Relaxed structures from a DFT study of these cases:
- bis(2,4-dimethylpentadienyl)ruthenium adsorbed on hydroxylated monoclinic ZrO2(-111), with 4.5 bridging OH per nm²
- the reaction O-H* + Ru(dmpd)2 → O-Ru(dmpd)* + Hdmpd (Ru(dmpd)2 = bis(2,4-dimethylpentadienyl)ruthenium) on hydroxylated monoclinic ZrO2(-111), with 4.5 bridging OH per nm²

They can include metastable forms and reference structures, such as a clean host or a free molecule. Learned potentials proposed many of the starting structures, and made any amorphous part.

A slab (C14H34O78RuZr36), relaxed in r2SCAN+rVV10 with the first 45 atoms held:
163
Lattice="11.9703 0 0 -4.9808 11.1149 0 0 0 32.5" pbc="T T F"
H 0.136 2.003 6.001
H 6.455 5.707 6.001
H 0.808 9.414 6
H 7.439 2.71 6.131
H 1.79 6.416 6.131
H -3.862 10.115 6.135
O -0.314 2.757 6.399
O 6.005 6.461 6.4
O 0.357 10.167 6.4
O 7.946 3.331 6.665
O 2.297 7.037 6.664
O -3.355 10.739 6.665
O 10.665 0.424 7.316
O 5.014 4.129 7.315
O -0.636 7.834 7.316
O 4.15 0.677 7.63
O 8.146 0.699 7.563
Zr 9.684 2.355 7.648
O -1.501 4.382 7.631
O 2.496 4.404 7.561
Zr 4.033 6.059 7.648
O -3.154 8.109 7.562
O 4.819 8.087 7.63
Zr -1.617 9.764 7.648
Zr 3.741 2.632 8.046
Zr -1.91 6.337 8.046
Zr 4.411 10.042 8.046
Zr 6.226 0.108 8.101
Zr 0.575 3.813 8.1
Zr 6.894 7.518 8.101
O 1.75 2.014 8.175
O 8.07 5.719 8.178
O 2.42 9.424 8.178
Zr 0.501 0.4 8.405
Zr 6.821 4.106 8.405
Zr 1.17 7.811 8.405
O 5.89 2.14 8.743
O 0.24 5.845 8.743
O 6.559 9.55 8.743
O -0.659 2.231 9.026
O 5.661 5.936 9.027
O 0.01 9.641 9.027
O 8.57 3.07 9.241
O 2.919 6.775 9.241
O -2.731 10.48 9.24
O 3.794 3.011 9.993
O -1.854 6.716 9.987
O 4.468 10.42 9.988
O 6.681 0.197 10.321
O 1.04 3.901 10.321
O 7.355 7.605 10.317
O 0.243 0.315 10.546
O 6.561 4.02 10.545
O 0.91 7.722 10.547
Zr -0.084 5.734 10.844
Zr 6.234 9.438 10.843
Zr 5.553 2.038 10.856
O 4.245 0.463 11.027
O -1.403 4.17 11.007
O 4.915 7.875 11.015
Zr -0.281 2.343 11.166
Zr 6.036 6.044 11.17
Zr 0.386 9.749 11.17
Zr 8.621 3.557 11.257
Zr 2.968 7.262 11.263
Zr -2.682 10.962 11.264
O 9.743 1.726 11.417
O 4.091 5.434 11.417
O -1.563 9.134 11.414
Zr 8.424 0.158 11.579
Zr 2.784 3.863 11.602
Zr -2.878 7.568 11.585
O 1.777 1.872 11.889
O 8.097 5.577 11.884
O 2.444 9.285 11.882
O 7.308 1.996 12.107
O 1.654 5.698 12.122
O -4.004 9.404 12.119
O -1.111 6.591 12.436
O 5.223 10.3 12.438
O 4.542 2.893 12.459
O -0.225 2.835 13.186
O 6.097 6.544 13.191
O 0.435 10.214 13.2
O 9.002 3.659 13.393
O 3.329 7.376 13.399
O -2.331 11.057 13.401
O 8.099 0.041 13.677
O 2.436 3.746 13.71
O -3.211 7.456 13.687
Zr 1.524 1.785 14.017
Zr 7.839 5.482 14.023
Zr 2.185 9.19 14.028
O 6.591 3.879 14.248
Zr 7.771 2.076 14.307
Zr 2.109 5.785 14.337
O 0.939 7.576 14.298
Zr -3.524 9.491 14.335
O 0.276 0.173 14.358
Zr 4.601 3.262 14.428
Zr -1.058 6.958 14.375
Zr 5.265 10.657 14.376
O 5.85 1.463 14.803
O 9.837 1.498 14.815
Zr -1.35 3.562 14.776
O 0.171 5.172 14.817
O 4.186 5.241 14.751
Zr 4.964 7.252 14.775
O -1.468 8.914 14.789
Zr -0.672 10.95 14.795
O 6.51 8.89 14.866
O 3.32 1.735 15.081
O -2.341 5.48 15.126
O 3.988 9.176 15.122
O 0.329 2.546 15.774
O 6.703 6.275 15.772
O 1.057 9.97 15.771
O 8.645 3.137 16.025
O 3.027 6.84 16.049
O -2.591 10.531 16.062
H -0.032 1.75 16.181
H 7.219 6.945 16.234
H 1.991 0.205 16.445
H 8.196 3.882 16.441
H 2.58 7.602 16.435
H 1.527 10.583 16.352
H 6.007 2.999 16.675
H 2.174 3.538 16.936
H 5.29 4.623 17.104
H 6.889 1.565 17.296
C 5.288 3.551 17.261
C 4.08 2.958 17.724
C 2.81 3.759 17.801
H 3.025 4.827 17.791
C 6.532 1.163 18.232
C 4.05 1.593 18.153
C 5.17 0.766 18.442
H -0.196 9.789 18.431
H 3.087 1.219 18.495
H 6.236 6.132 18.525
H 7.268 0.55 18.746
H 2.227 3.511 18.69
H 7.782 4.528 19.176
H 4.591 6.204 19.178
C -0.092 10.592 19.168
Ru 5.533 2.761 19.32
C 5.642 6.066 19.437
H 0.737 10.328 19.825
H -1.012 10.631 19.752
C 7.143 4.082 19.933
C 5.901 4.76 20.142
H 5.944 6.892 20.088
H 7.692 3.644 20.752
H 3.885 4.742 20.845
C 4.817 4.183 20.859
H 2.575 2.816 21.239
C 5.889 1.989 21.323
C 4.74 2.833 21.326
H 5.695 0.939 21.524
H 3.324 1.238 21.542
C 3.395 2.307 21.747
H 6.834 2.334 21.718
H 3.262 2.439 22.826

A slab (C14H34O78RuZr36), relaxed in r2SCAN+rVV10 with the first 45 atoms held:
163
Lattice="11.9703 0 0 -4.9808 11.1149 0 0 0 32.5" pbc="T T F"
H 0.136 2.003 6.001
H 6.455 5.707 6.001
H 0.808 9.414 6
H 7.439 2.71 6.131
H 1.79 6.416 6.131
H -3.862 10.115 6.135
O -0.314 2.757 6.399
O 6.005 6.461 6.4
O 0.357 10.167 6.4
O 7.946 3.331 6.665
O 2.297 7.037 6.664
O -3.355 10.739 6.665
O 10.665 0.424 7.316
O 5.014 4.129 7.315
O -0.636 7.834 7.316
O 4.15 0.677 7.63
O 8.146 0.699 7.563
Zr 9.684 2.355 7.648
O -1.501 4.382 7.631
O 2.496 4.404 7.561
Zr 4.033 6.059 7.648
O -3.154 8.109 7.562
O 4.819 8.087 7.63
Zr -1.617 9.764 7.648
Zr 3.741 2.632 8.046
Zr -1.91 6.337 8.046
Zr 4.411 10.042 8.046
Zr 6.226 0.108 8.101
Zr 0.575 3.813 8.1
Zr 6.894 7.518 8.101
O 1.75 2.014 8.175
O 8.07 5.719 8.178
O 2.42 9.424 8.178
Zr 0.501 0.4 8.405
Zr 6.821 4.106 8.405
Zr 1.17 7.811 8.405
O 5.89 2.14 8.743
O 0.24 5.845 8.743
O 6.559 9.55 8.743
O -0.659 2.231 9.026
O 5.661 5.936 9.027
O 0.01 9.641 9.027
O 8.57 3.07 9.241
O 2.919 6.775 9.241
O -2.731 10.48 9.24
O 3.798 3.011 9.989
O -1.851 6.719 9.986
O 4.465 10.424 9.992
O 6.689 0.197 10.322
O 1.036 3.899 10.315
O 7.351 7.607 10.318
O 0.242 0.317 10.545
O 6.561 4.018 10.546
O 0.912 7.725 10.547
Zr 5.565 2.03 10.845
Zr -0.086 5.733 10.843
Zr 6.223 9.446 10.852
O 4.247 0.464 11.006
O -1.405 4.17 11.007
O 4.914 7.874 11.019
Zr -0.284 2.34 11.169
Zr 6.037 6.045 11.17
Zr 0.388 9.752 11.169
Zr 8.619 3.559 11.261
Zr 2.968 7.258 11.264
Zr -2.679 10.969 11.257
O 9.741 1.731 11.42
O 4.091 5.428 11.416
O -1.557 9.136 11.42
Zr 8.432 0.16 11.598
Zr 2.775 3.861 11.585
Zr -2.876 7.567 11.576
O 1.777 1.875 11.884
O 8.093 5.582 11.88
O 2.448 9.284 11.888
O 7.304 1.996 12.119
O 1.65 5.694 12.111
O -3.994 9.407 12.103
O 4.541 2.878 12.443
O -1.111 6.581 12.438
O 5.212 10.303 12.455
O -0.22 2.848 13.191
O 6.087 6.523 13.2
O 0.442 10.252 13.194
O 8.99 3.675 13.395
O 3.341 7.35 13.395
O -2.302 11.074 13.39
O 8.092 0.051 13.706
O 2.446 3.752 13.691
O -3.205 7.455 13.677
Zr 1.526 1.779 14.021
Zr 7.842 5.492 14.026
Zr 2.193 9.186 14.018
O 0.27 0.181 14.244
Zr 7.764 2.09 14.326
O 6.588 3.88 14.264
Zr 2.118 5.787 14.327
O 0.936 7.584 14.251
Zr -3.536 9.49 14.298
Zr 4.6 3.258 14.382
Zr -1.051 6.967 14.374
Zr 5.271 10.676 14.415
O 9.839 1.539 14.772
Zr -1.352 3.552 14.775
O 4.183 5.213 14.815
Zr 4.974 7.247 14.789
O -1.468 8.925 14.783
O 6.513 8.882 14.805
Zr -0.684 10.948 14.784
O 5.844 1.489 14.881
O 0.194 5.197 14.875
O 3.322 1.759 15.12
O -2.327 5.475 15.118
O 3.986 9.159 15.086
O 0.394 2.579 15.772
O 6.706 6.261 15.766
O 1.037 9.947 15.766
O 8.661 3.148 16.043
O 2.987 6.842 16.042
O -2.669 10.538 16.026
H 0.906 3.261 16.221
H 1.537 10.575 16.299
H 1.863 0.174 16.434
H 8.21 3.912 16.421
H 7.174 6.868 16.356
H 2.523 7.604 16.408
H 6.747 10.395 16.717
H 8.134 0.28 16.79
H 11.094 0.919 17.2
H 7.545 8.903 17.328
C 6.055 10.958 17.324
C 4.804 10.413 17.721
C 8.568 0.177 17.793
H 8.832 1.192 18.09
C 4.681 9.036 18.086
C 7.134 8.478 18.231
H 5.258 6.072 18.255
C 5.747 8.14 18.375
H 3.688 8.695 18.369
H 2.825 10.896 18.466
H 0.148 2.299 18.731
H 7.819 7.809 18.745
C 5.375 6.836 19.031
H 1.558 0.556 19.359
H 10.471 2.479 19.356
Ru 6.177 10.072 19.353
C -0.47 2.24 19.627
H 4.435 6.898 19.582
H 6.163 6.503 19.705
C 0.863 0.131 20.077
C -0.334 0.888 20.278
H -0.116 3.008 20.322
C 10.489 0.36 20.931
H 9.6 0.986 20.912
H -3.631 10.732 20.891
H 3.161 10.26 21.172
C 6.405 9.193 21.332
C 5.318 10.115 21.333
H 3.785 8.619 21.418
H 6.13 8.151 21.479
C 3.924 9.668 21.68
H 7.357 9.453 21.77
H 3.76 9.756 22.759

A slab (C14H34O78RuZr36), relaxed in r2SCAN+rVV10 with the first 45 atoms held:
163
Lattice="11.9703 0 0 -4.9808 11.1149 0 0 0 32.5" pbc="T T F"
H 0.136 2.003 6.001
H 6.455 5.707 6.001
H 0.808 9.414 6
H 7.439 2.71 6.131
H 1.79 6.416 6.131
H -3.862 10.115 6.135
O -0.314 2.757 6.399
O 6.005 6.461 6.4
O 0.357 10.167 6.4
O 7.946 3.331 6.665
O 2.297 7.037 6.664
O -3.355 10.739 6.665
O 10.665 0.424 7.316
O 5.014 4.129 7.315
O -0.636 7.834 7.316
O 4.15 0.677 7.63
O 8.146 0.699 7.563
Zr 9.684 2.355 7.648
O -1.501 4.382 7.631
O 2.496 4.404 7.561
Zr 4.033 6.059 7.648
O -3.154 8.109 7.562
O 4.819 8.087 7.63
Zr -1.617 9.764 7.648
Zr 3.741 2.632 8.046
Zr -1.91 6.337 8.046
Zr 4.411 10.042 8.046
Zr 6.226 0.108 8.101
Zr 0.575 3.813 8.1
Zr 6.894 7.518 8.101
O 1.75 2.014 8.175
O 8.07 5.719 8.178
O 2.42 9.424 8.178
Zr 0.501 0.4 8.405
Zr 6.821 4.106 8.405
Zr 1.17 7.811 8.405
O 5.89 2.14 8.743
O 0.24 5.845 8.743
O 6.559 9.55 8.743
O -0.659 2.231 9.026
O 5.661 5.936 9.027
O 0.01 9.641 9.027
O 8.57 3.07 9.241
O 2.919 6.775 9.241
O -2.731 10.48 9.24
O 3.798 3.011 9.989
O -1.851 6.719 9.986
O 4.465 10.424 9.992
O 6.69 0.197 10.322
O 1.036 3.899 10.315
O 7.351 7.607 10.318
O 0.242 0.317 10.545
O 6.561 4.018 10.546
O 0.912 7.725 10.547
Zr 5.565 2.03 10.845
Zr -0.086 5.734 10.843
Zr 6.223 9.447 10.853
O 4.248 0.465 11.006
O -1.405 4.17 11.006
O 4.915 7.874 11.02
Zr -0.284 2.341 11.169
Zr 6.037 6.045 11.17
Zr 0.388 9.752 11.169
Zr 8.619 3.56 11.261
Zr 2.968 7.258 11.264
Zr -2.679 10.969 11.256
O 9.741 1.731 11.42
O 4.091 5.428 11.416
O -1.556 9.136 11.42
Zr 8.433 0.16 11.6
Zr 2.775 3.862 11.585
Zr -2.876 7.567 11.576
O 1.778 1.875 11.883
O 8.093 5.583 11.88
O 2.447 9.284 11.889
O 7.304 1.996 12.12
O 1.65 5.694 12.111
O -3.994 9.407 12.102
O 4.541 2.879 12.443
O -1.111 6.581 12.438
O 5.211 10.303 12.455
O -0.219 2.849 13.19
O 6.087 6.522 13.2
O 0.443 10.253 13.194
O 8.99 3.677 13.395
O 3.341 7.35 13.395
O -2.302 11.074 13.389
O 8.091 0.052 13.707
O 2.446 3.752 13.691
O -3.205 7.456 13.676
Zr 1.525 1.778 14.02
Zr 7.842 5.493 14.026
Zr 2.192 9.186 14.019
O 0.269 0.182 14.239
Zr 7.765 2.091 14.327
O 6.589 3.881 14.266
Zr 2.119 5.787 14.328
O 0.937 7.584 14.253
Zr -3.536 9.491 14.296
Zr 4.6 3.258 14.382
Zr -1.05 6.968 14.374
Zr 5.27 10.678 14.417
O 9.839 1.542 14.767
Zr -1.352 3.555 14.773
O 4.183 5.213 14.813
Zr 4.973 7.248 14.789
O -1.469 8.926 14.782
O 6.512 8.881 14.802
Zr -0.685 10.948 14.783
O 5.844 1.49 14.88
O 0.195 5.198 14.874
O 3.321 1.759 15.119
O -2.327 5.477 15.118
O 3.984 9.159 15.088
O 0.393 2.58 15.771
O 6.707 6.264 15.768
O 1.034 9.947 15.766
O 8.664 3.15 16.043
O 2.991 6.842 16.042
O -2.674 10.538 16.024
H 0.906 3.26 16.222
H 1.532 10.569 16.305
H 1.857 0.17 16.436
H 8.213 3.912 16.424
H 7.175 6.873 16.354
H 2.53 7.604 16.413
H 6.734 10.392 16.687
H 8.117 0.257 16.784
H 11.081 0.924 17.148
H 7.552 8.923 17.321
C 6.047 10.965 17.29
C 4.804 10.422 17.715
C 8.564 0.181 17.783
H 8.825 1.203 18.055
C 4.694 9.051 18.109
C 7.153 8.512 18.237
H 5.296 6.098 18.332
C 5.77 8.169 18.404
H 3.707 8.71 18.411
H 2.832 10.909 18.474
H 0.107 2.345 18.61
H 7.848 7.859 18.757
C 5.416 6.877 19.092
H 1.559 0.644 19.26
H 10.447 2.53 19.276
Ru 6.203 10.128 19.335
C -0.485 2.305 19.524
H 4.483 6.943 19.654
H 6.216 6.563 19.762
C 0.883 0.225 20.001
C -0.32 0.972 20.206
H -0.118 3.094 20.189
H -3.589 10.853 20.817
C 10.523 0.445 20.894
H 9.626 1.059 20.878
H 3.217 10.32 21.204
C 6.476 9.299 21.329
C 5.378 10.209 21.332
H 6.217 8.257 21.503
H 3.867 8.694 21.488
H 7.432 9.579 21.747
C 3.997 9.753 21.716
H 3.85 9.872 22.794

A slab (C14H34O78RuZr36), relaxed in r2SCAN+rVV10 with the first 45 atoms held:
163
Lattice="11.9703 0 0 -4.9808 11.1149 0 0 0 32.5" pbc="T T F"
H 0.136 2.003 6.001
H 6.455 5.707 6.001
H 0.808 9.414 6
H 7.439 2.71 6.131
H 1.79 6.416 6.131
H -3.862 10.115 6.135
O -0.314 2.757 6.399
O 6.005 6.461 6.4
O 0.357 10.167 6.4
O 7.946 3.331 6.665
O 2.297 7.037 6.664
O -3.355 10.739 6.665
O 10.665 0.424 7.316
O 5.014 4.129 7.315
O -0.636 7.834 7.316
O 4.15 0.677 7.63
O 8.146 0.699 7.563
Zr 9.684 2.355 7.648
O -1.501 4.382 7.631
O 2.496 4.404 7.561
Zr 4.033 6.059 7.648
O -3.154 8.109 7.562
O 4.819 8.087 7.63
Zr -1.617 9.764 7.648
Zr 3.741 2.632 8.046
Zr -1.91 6.337 8.046
Zr 4.411 10.042 8.046
Zr 6.226 0.108 8.101
Zr 0.575 3.813 8.1
Zr 6.894 7.518 8.101
O 1.75 2.014 8.175
O 8.07 5.719 8.178
O 2.42 9.424 8.178
Zr 0.501 0.4 8.405
Zr 6.821 4.106 8.405
Zr 1.17 7.811 8.405
O 5.89 2.14 8.743
O 0.24 5.845 8.743
O 6.559 9.55 8.743
O -0.659 2.231 9.026
O 5.661 5.936 9.027
O 0.01 9.641 9.027
O 8.57 3.07 9.241
O 2.919 6.775 9.241
O -2.731 10.48 9.24
O 3.797 3.01 9.99
O -1.852 6.721 9.984
O 4.466 10.425 9.99
O 6.688 0.197 10.322
O 1.037 3.899 10.316
O 7.351 7.606 10.314
O 0.241 0.318 10.545
O 6.562 4.019 10.545
O 0.911 7.724 10.546
Zr 5.563 2.031 10.846
Zr -0.085 5.734 10.843
Zr 6.227 9.442 10.846
O 4.247 0.465 11.01
O -1.405 4.17 11.006
O 4.914 7.872 11.015
Zr -0.28 2.341 11.171
Zr 6.035 6.044 11.168
Zr 0.387 9.751 11.169
Zr 8.621 3.56 11.259
Zr 2.967 7.257 11.264
Zr -2.683 10.973 11.263
O 9.745 1.728 11.427
O 4.091 5.428 11.419
O -1.558 9.14 11.423
Zr 8.428 0.157 11.592
Zr 2.774 3.86 11.591
Zr -2.877 7.571 11.574
O 1.775 1.876 11.892
O 8.093 5.584 11.878
O 2.446 9.281 11.888
O 7.306 1.997 12.117
O 1.651 5.696 12.113
O -3.998 9.406 12.1
O 4.548 2.882 12.446
O -1.114 6.591 12.429
O 5.204 10.284 12.448
O -0.207 2.867 13.191
O 6.09 6.532 13.197
O 0.447 10.252 13.194
O 8.992 3.682 13.393
O 3.34 7.355 13.401
O -2.308 11.076 13.396
O 8.089 0.042 13.698
O 2.457 3.752 13.694
O -3.205 7.461 13.678
Zr 1.523 1.786 14.047
Zr 7.844 5.49 14.021
Zr 2.197 9.187 14.025
O 0.263 0.169 14.234
Zr 7.77 2.09 14.319
O 6.592 3.886 14.276
Zr 2.11 5.782 14.338
O 0.939 7.593 14.271
Zr -3.536 9.492 14.308
Zr 4.602 3.257 14.388
Zr -1.054 6.971 14.365
Zr 5.266 10.671 14.393
O 9.83 1.532 14.743
Zr -1.338 3.571 14.763
O 0.171 5.209 14.806
O 4.191 5.217 14.816
Zr 4.967 7.237 14.786
O -1.457 8.934 14.783
Zr -0.68 10.948 14.778
O 5.853 1.491 14.878
O 6.518 8.882 14.851
O 3.334 1.749 15.117
O -2.336 5.488 15.126
O 3.994 9.163 15.122
O 0.372 2.598 15.732
O 6.716 6.277 15.774
O 1.063 9.979 15.772
O 8.678 3.131 16.038
O 2.986 6.841 16.045
O -2.69 10.517 16.03
H 7.239 6.945 16.231
H 1.572 10.65 16.241
H 8.23 3.883 16.442
H 2.517 7.601 16.412
H 1.796 0.076 16.514
H 0.315 2.071 16.545
H 6.559 10.435 16.691
H 10.543 0.856 16.826
C 11.04 0.041 17.336
H 10.235 2.385 17.804
H 1.968 2.633 17.751
H 2.756 1.051 18.105
H 6.244 8.603 18.053
H 4.493 8.717 18.095
C 2.002 1.765 18.404
C 5.479 10.557 18.503
C 5.409 9.057 18.59
H -2.5 10.435 18.627
C 10.732 2.428 18.765
H -0.936 3.433 19.05
Ru 0.165 0.762 19.068
H -3.739 9.198 19.066
C -3.383 10.215 19.206
H 1.267 4.108 19.431
C 10.054 0.202 19.628
H 5.401 8.688 19.616
C 10.284 1.599 19.83
C 1.791 2.056 19.789
C 1.675 3.49 20.23
H 2.674 3.876 20.453
H 4.764 10.746 20.501
C -3.604 10.767 20.496
C 1.577 1.043 20.759
H 1.06 3.608 21.124
C 10.087 2.151 21.216
H 7.21 9.105 21.207
H 9.061 2.517 21.324
H -1.22 2.999 21.387
C -4.152 9.915 21.609
H 1.323 1.385 21.76
H 10.263 1.403 21.99
H -3.327 9.454 22.162
H 7.217 10.49 22.316

A slab (C14H34O78RuZr36), relaxed in r2SCAN+rVV10 with the first 45 atoms held:
163
Lattice="11.9703 0 0 -4.9808 11.1149 0 0 0 32.5" pbc="T T F"
H 0.136 2.003 6.001
H 6.455 5.707 6.001
H 0.808 9.414 6
H 7.439 2.71 6.131
H 1.79 6.416 6.131
H -3.862 10.115 6.135
O -0.314 2.757 6.399
O 6.005 6.461 6.4
O 0.357 10.167 6.4
O 7.946 3.331 6.665
O 2.297 7.037 6.664
O -3.355 10.739 6.665
O 10.665 0.424 7.316
O 5.014 4.129 7.315
O -0.636 7.834 7.316
O 4.15 0.677 7.63
O 8.146 0.699 7.563
Zr 9.684 2.355 7.648
O -1.501 4.382 7.631
O 2.496 4.404 7.561
Zr 4.033 6.059 7.648
O -3.154 8.109 7.562
O 4.819 8.087 7.63
Zr -1.617 9.764 7.648
Zr 3.741 2.632 8.046
Zr -1.91 6.337 8.046
Zr 4.411 10.042 8.046
Zr 6.226 0.108 8.101
Zr 0.575 3.813 8.1
Zr 6.894 7.518 8.101
O 1.75 2.014 8.175
O 8.07 5.719 8.178
O 2.42 9.424 8.178
Zr 0.501 0.4 8.405
Zr 6.821 4.106 8.405
Zr 1.17 7.811 8.405
O 5.89 2.14 8.743
O 0.24 5.845 8.743
O 6.559 9.55 8.743
O -0.659 2.231 9.026
O 5.661 5.936 9.027
O 0.01 9.641 9.027
O 8.57 3.07 9.241
O 2.919 6.775 9.241
O -2.731 10.48 9.24
O 3.8 3.018 9.985
O -1.854 6.718 9.991
O 4.466 10.421 9.988
O 6.686 0.193 10.316
O 1.031 3.905 10.319
O 7.357 7.604 10.32
O 0.239 0.313 10.546
O 6.564 4.021 10.547
O 0.911 7.727 10.545
Zr 5.564 2.03 10.842
Zr 6.232 9.439 10.844
Zr -0.094 5.741 10.854
O 4.247 0.465 11.003
O -1.405 4.17 11.018
O 4.916 7.872 11.008
Zr -0.284 2.342 11.173
Zr 6.039 6.046 11.171
Zr 0.385 9.75 11.168
Zr 8.62 3.554 11.265
Zr 2.97 7.263 11.26
Zr -2.682 10.969 11.256
O 9.741 1.722 11.419
O 4.095 5.433 11.422
O -1.559 9.139 11.418
Zr 8.424 0.156 11.584
Zr 2.774 3.867 11.577
Zr -2.867 7.567 11.593
O 1.778 1.88 11.868
O 8.099 5.579 11.89
O 2.443 9.284 11.888
O 7.301 1.991 12.11
O 1.654 5.705 12.108
O -3.996 9.401 12.11
O 4.54 2.877 12.435
O 5.2 10.279 12.44
O -1.105 6.602 12.457
O -0.231 2.822 13.202
O 6.095 6.552 13.199
O 0.446 10.253 13.195
O 9.003 3.648 13.399
O 3.343 7.366 13.398
O -2.301 11.081 13.382
O 8.098 0.049 13.692
O 2.452 3.753 13.678
O -3.206 7.462 13.701
Zr 1.532 1.777 14.007
Zr 7.852 5.482 14.023
Zr 2.193 9.188 14.024
O 0.258 0.174 14.203
O 6.588 3.885 14.237
Zr 7.765 2.085 14.324
Zr 2.114 5.786 14.317
O 0.934 7.592 14.275
Zr -3.548 9.503 14.311
Zr 4.603 3.265 14.371
Zr -1.06 6.981 14.417
Zr 5.265 10.67 14.377
O 9.834 1.508 14.827
Zr -1.347 3.531 14.808
O 0.196 5.172 14.817
O 4.189 5.221 14.798
Zr 4.97 7.243 14.788
O -1.478 8.955 14.797
Zr -0.686 10.961 14.775
O 5.847 1.497 14.873
O 6.511 8.909 14.882
O 3.331 1.769 15.109
O -2.326 5.456 15.102
O 3.989 9.167 15.119
O 0.422 2.513 15.742
O 6.716 6.261 15.768
O 1.058 9.987 15.777
O 8.618 3.144 16.03
O 2.985 6.832 16.037
O -2.695 10.596 16.008
H 1.569 10.658 16.242
H 0.926 3.08 16.333
H 7.239 6.88 16.29
H 1.826 0.241 16.383
H 8.18 3.92 16.401
H 2.508 7.585 16.405
H -0.244 6.369 16.678
H -0.399 4.687 17.018
H 0.146 8.057 17.257
C -0.423 7.144 17.411
H -2.727 9.084 17.727
C -0.714 4.369 18.003
C -1.644 7.274 18.125
H -0.401 3.364 18.27
H 2.138 8.494 18.455
C -2.137 8.635 18.53
C -1.955 4.787 18.571
C -2.396 6.136 18.558
H 2.462 6.196 18.629
H 8.556 3.245 18.653
H -1.294 9.309 18.691
H 8.672 6.347 19.13
C 9.199 3.791 19.348
Ru -0.305 6.047 19.331
H -2.736 8.596 19.441
C 1.857 6.083 19.524
C 1.793 8.618 19.481
H 1.012 9.381 19.498
H 9.845 3.055 19.827
H 8.573 4.262 20.108
C 1.34 7.304 20.062
H 2.642 8.991 20.063
H 2.182 5.279 20.166
C 0.292 7.349 21.021
C -0.084 4.899 21.172
H 0.936 4.575 21.319
H -0.099 8.337 21.255
H -0.819 4.133 21.404
C -0.481 6.235 21.475
H -2.196 7.475 21.938
H -2.492 5.729 22.02
C -1.76 6.514 22.215
H -1.575 6.523 23.294
